Relaxed crystal structures

NdTiTaO6 (Pna21), relaxed in r2SCANh:
{"group": "Pna2_1", "cell": {"a": 10.965, "b": 5.353, "c": 7.477}, "sites": [["Nd", "4a", 0.0437, 0.0426, 0], ["Ti", "4a", 0.1418, 0.5357, 0.2568], ["Ta", "4a", 0.1451, 0.5385, 0.7435], ["O", "4a", 0.0252, 0.2714, 0.2867], ["O", "4a", 0.0281, 0.2668, 0.7113], ["O", "4a", 0.1221, 0.6578, 0.4972], ["O", "4a", 0.1439, 0.4539, 1.0006], ["O", "4a", 0.2082, 0.8709, 0.191], ["O", "4a", 0.2129, 0.8747, 0.8073]]}

KTiTaO5 (Pnma), relaxed in r2SCANh:
{"group": "Pnma", "cell": {"a": 6.407, "b": 3.779, "c": 18.493}, "sites": [["K", "4c", 0.2159, 0.25, 0.1956], ["Ti", "4c", 0.1811, 0.25, 0.5343], ["Ta", "4c", 0.2274, 0.25, 0.8908], ["O", "4c", 0.0352, 0.25, 0.6197], ["O", "4c", 0.1573, 0.25, 0.7973], ["O", "4c", 0.2621, 0.25, 0.4205], ["O", "4c", 0.3543, 0.25, 0.0089], ["O", "4c", 0.4348, 0.25, 0.5721]]}

NaCaTiTaO6 (Pc), relaxed in r2SCANh:
{"group": "Pc", "cell": {"a": 5.391, "b": 5.482, "c": 9.375, "beta": 125.02}, "sites": [["Na", "2a", 0, 0.2268, 0], ["Ca", "2a", 0.4865, 0.2965, 0.4995], ["Ti", "2a", 0.2412, 0.246, 0.7516], ["Ta", "2a", 0.7413, 0.2418, 0.249], ["O", "2a", 0.0047, 0.4651, 0.7861], ["O", "2a", 0.088, 0.0405, 0.291], ["O", "2a", 0.4296, 0.4643, 0.2148], ["O", "2a", 0.5038, 0.0467, 0.7093], ["O", "2a", 0.5682, 0.2678, 0.9985], ["O", "2a", 0.9237, 0.2332, 0.5018]]}

TlTiTaO5 (Pnma), relaxed in r2SCANh:
{"group": "Pnma", "cell": {"a": 6.428, "b": 3.786, "c": 18.948}, "sites": [["Tl", "4c", 0.2338, 0.25, 0.2003], ["Ti", "4c", 0.1805, 0.25, 0.5337], ["Ta", "4c", 0.2246, 0.25, 0.8944], ["O", "4c", 0.0334, 0.25, 0.6168], ["O", "4c", 0.1601, 0.25, 0.8023], ["O", "4c", 0.2606, 0.25, 0.4227], ["O", "4c", 0.3547, 0.25, 0.0084], ["O", "4c", 0.4357, 0.25, 0.5689]]}

GaTiTaO6 (P42nm), relaxed in r2SCANh:
{"group": "P4_2nm", "cell": {"a": 4.61, "c": 8.972}, "sites": [["Ga", "2a", 0, 0, 0], ["Ti", "2a", 0, 0, 0.332], ["Ta", "2a", 0, 0, 0.666], ["O", "4c", 0.1951, 0.1951, 0.1673], ["O", "4c", 0.1953, 0.1953, 0.498], ["O", "4c", 0.1991, 0.1991, 0.8321]]}

TiTaSbO6 (P-1), relaxed in r2SCANh:
{"group": "P-1", "cell": {"a": 4.826, "b": 5.487, "c": 8.629, "alpha": 91.52, "beta": 106.26, "gamma": 90.39}, "sites": [["Ti", "2i", 0.064, 0.3274, 0.1528], ["Ta", "2i", 0.4138, 0.1752, 0.8482], ["Sb", "2i", 0.2986, 0.7422, 0.4991], ["O", "2i", 0.0938, 0.9248, 0.7774], ["O", "2i", 0.1745, 0.4317, 0.7745], ["O", "2i", 0.2211, 0.6525, 0.0608], ["O", "2i", 0.3429, 0.1513, 0.0632], ["O", "2i", 0.3505, 0.4161, 0.3626], ["O", "2i", 0.4864, 0.0868, 0.6363]]}

TiTaSbO6 (Cc), relaxed in r2SCANh:
{"group": "Cc", "cell": {"a": 16.566, "b": 4.835, "c": 5.498, "beta": 91.77}, "sites": [["Ti", "4a", 0.8264, 0.7336, 0.327], ["Ta", "4a", 0.1738, 0.7396, 0.173], ["Sb", "4a", -0.0052, 0.8008, 0.7448], ["O", "4a", 0.1323, 0.4571, 0.9313], ["O", "4a", 0.8566, 0.462, 0.5774], ["O", "4a", 0.7768, 0.9445, 0.6591], ["O", "4a", 0.2144, 0.9375, 0.853], ["O", "4a", 0.9284, 0.9159, 0.4134], ["O", "4a", 0.0652, 0.9197, 0.0853]]}
